Relaxed surfaces of CoAl2O4 (Fd-3m)

Miller indices refer to the conventional cell with roughly a = 8.1 Å. A slab's termination, or an adsorbate's site, needn't be the most stable one. Unless it was free, the lattice is the bulk crystal's, which may come from another functional.

A (100) slab (24 Al, 12 Co and 48 O atoms, net moment 1.1 μB), relaxed in r2SCAN:
84
Lattice="8.0915 0 0 0 8.0915 0 0 0 26.1572" pbc="T T F"
Co 1.011 7.08 7.351
O 1.821 2.151 7.927
O 0.202 3.918 7.927
O 5.942 6.272 7.924
O 4.172 7.888 7.924
O 7.938 0.158 8.047
O 2.177 5.911 8.047
O 6.239 1.852 8.139
O 3.875 4.217 8.139
Al 5.969 0.012 8.171
Al 8.08 2.121 8.171
Al 2.034 3.948 8.171
Al 4.145 6.057 8.171
Co 3.038 1.015 8.866
Co 7.076 5.053 8.866
O 6.208 0.113 10.001
O 7.977 1.883 10.002
Al 6.047 2.045 10.001
Al 4.067 4.024 10.001
O 2.137 4.185 10.002
O 3.906 5.955 10.001
Al 0 0.001 10.099
O 4.143 2.119 10.131
O 5.971 3.949 10.131
Al 2.023 6.068 10.099
O 0.114 6.184 10.136
O 1.909 7.976 10.136
Co 1.011 3.034 11.097
Co 5.057 7.08 11.098
O 5.945 2.146 11.934
O 4.169 3.923 11.934
Al 4.046 2.019 12.044
Al 6.068 4.05 12.044
O 1.899 6.193 11.974
O 0.124 7.967 11.974
Al 2.033 0.005 12.068
Al 8.082 6.063 12.068
O 3.928 0.117 12.193
O 2.145 1.899 12.183
O 7.969 4.169 12.183
O 6.187 5.952 12.193
Co 7.054 1.011 13.079
Co 3.061 5.057 13.079
O 2.145 0.124 13.974
O 3.928 1.906 13.964
O 6.187 4.163 13.964
O 7.969 5.945 13.974
Al 4.046 0.004 14.113
Al 2.033 2.017 14.09
Al 8.082 4.051 14.09
Al 6.068 6.065 14.113
O 0.124 2.147 14.183
O 1.899 3.922 14.183
O 4.169 6.192 14.223
O 5.945 7.968 14.223
Co 5.057 3.034 15.059
Co 1.011 7.08 15.06
O 1.909 2.138 16.021
O 0.114 3.93 16.021
O 5.971 6.165 16.026
O 4.143 7.995 16.026
Al 0 2.022 16.058
Al 2.023 4.047 16.058
O 7.977 0.14 16.155
O 6.208 1.909 16.156
O 3.906 4.159 16.156
O 2.137 5.929 16.155
Al 4.067 6.091 16.156
Al 6.047 8.069 16.156
Co 3.038 1.008 17.292
Co 7.076 5.061 17.292
O 6.239 0.171 18.018
Al 5.969 2.011 17.986
Al 4.145 4.058 17.986
O 3.875 5.898 18.018
Al 2.034 6.167 17.986
Al 8.08 7.993 17.986
O 7.938 1.865 18.11
O 2.177 4.203 18.11
O 4.172 2.227 18.233
O 5.942 3.842 18.233
O 0.202 6.197 18.23
O 1.821 7.963 18.23
Co 1.011 3.034 18.806

A (100) slab (12 Al, 6 Co and 24 O atoms, net moment 1.3 μB), relaxed in r2SCAN with the first 14 atoms held:
42
Lattice="5.7215 0 0 0 5.7215 0 0 0 25.2624" pbc="T T F"
Co 4.291 2.861 11.056
O 0.165 0 11.95
O 2.696 0 11.95
Al 1.43 1.43 12.067
Al 1.43 4.291 12.067
O 0.165 2.861 12.184
O 2.696 2.861 12.184
Co 4.291 0 13.079
O 1.43 1.595 13.973
O 1.43 4.126 13.973
Al 0 2.861 14.09
Al 2.861 2.861 14.09
O 4.291 1.595 14.207
O 4.291 4.126 14.207
Co 1.43 0 7.34
O 3.089 2.861 7.886
O 5.494 2.861 7.886
O 3.123 0 8.019
O 5.459 0 8.019
Al 4.291 1.51 8.131
Al 4.291 4.212 8.131
Co 1.43 2.861 8.87
O 4.291 1.24 9.952
O 4.291 4.481 9.952
Al 0.012 0 10.076
Al 2.848 0 10.076
O 1.43 1.27 10.122
O 1.43 4.452 10.122
Co 1.43 0 15.084
O 2.979 2.861 16.003
O 5.603 2.861 16.003
O 3.036 0 16.091
O 5.547 0 16.091
Al 4.291 1.462 16.149
Al 4.291 4.259 16.149
Co 1.43 2.861 17.34
Al 2.874 0 17.948
Al 5.708 0 17.948
O 4.291 1.219 17.977
O 4.291 4.503 17.977
O 1.43 1.193 18.124
O 1.43 4.529 18.124

A (311) slab (20 Al, 10 Co and 40 O atoms), relaxed in r2SCAN with the first 26 atoms held:
70
Lattice="5.7215 0 0 -2.8608 9.4881 0 0 0 26.2183" pbc="T T F"
O 0.165 8.576 10.881
O 2.696 8.576 10.881
Al 4.291 0.431 11.385
O -0.165 1.775 11.889
O 3.026 1.775 11.889
O 1.43 6.668 11.96
O -1.43 6.569 12.171
Co 1.43 4.744 12.3
Al 4.291 3.019 12.605
Al 0 7.763 12.605
Al 2.861 7.763 12.605
Co 1.43 1.294 12.91
O 1.43 8.957 13.039
O -1.43 8.858 13.25
O -0.165 4.263 13.32
O 3.026 4.263 13.32
Al -1.43 5.607 13.825
O -0.165 6.95 14.329
O 3.026 6.95 14.329
O 4.291 2.355 14.399
O 1.43 2.256 14.61
Co 4.291 0.431 14.739
Al 0 3.45 15.044
Al 2.861 3.45 15.044
Al -1.43 8.194 15.044
Co 1.43 6.469 15.349
O 2.638 1.24 6.911
O -1.44 5.83 7.094
O 1.428 5.781 7.331
Co 4.34 4.005 7.453
Al -0.058 6.791 7.833
Al 2.899 6.813 7.83
Al 1.649 2.209 7.901
Co 3.783 0.373 8.026
O -1.439 7.982 8.134
O 0.234 3.291 8.272
O 1.404 8.035 8.328
O 2.766 3.491 8.495
Al 1.447 4.781 8.93
O 1.451 1.475 9.547
O 0.168 6.05 9.514
O 2.679 6.096 9.524
O 4.286 1.372 9.677
Co -1.438 8.98 9.784
Al -0.001 2.546 10.168
Al 2.875 2.61 10.233
Al 1.426 7.341 10.204
Co -1.44 5.598 10.521
O 1.397 3.768 10.56
O 4.311 3.664 10.786
O 4.272 4.647 15.486
O 1.427 4.538 15.611
O -0.177 9.449 15.687
O -2.685 9.457 15.659
Al 1.479 1.245 16.305
O 0.19 2.605 16.766
O 2.686 2.677 16.826
O -1.497 7.506 16.841
O 1.507 7.416 17.057
Co -1.625 5.599 17.307
Al 2.809 8.738 17.337
Al 1.375 3.947 17.369
Co 4.309 2.032 17.674
Al -0.073 8.628 17.816
O 1.368 0.298 17.898
O 4.285 0.222 18.003
O 0.011 4.917 18.04
O 2.449 5.133 18.246
Al 1.057 6.295 18.457
O 0.124 7.519 19.183
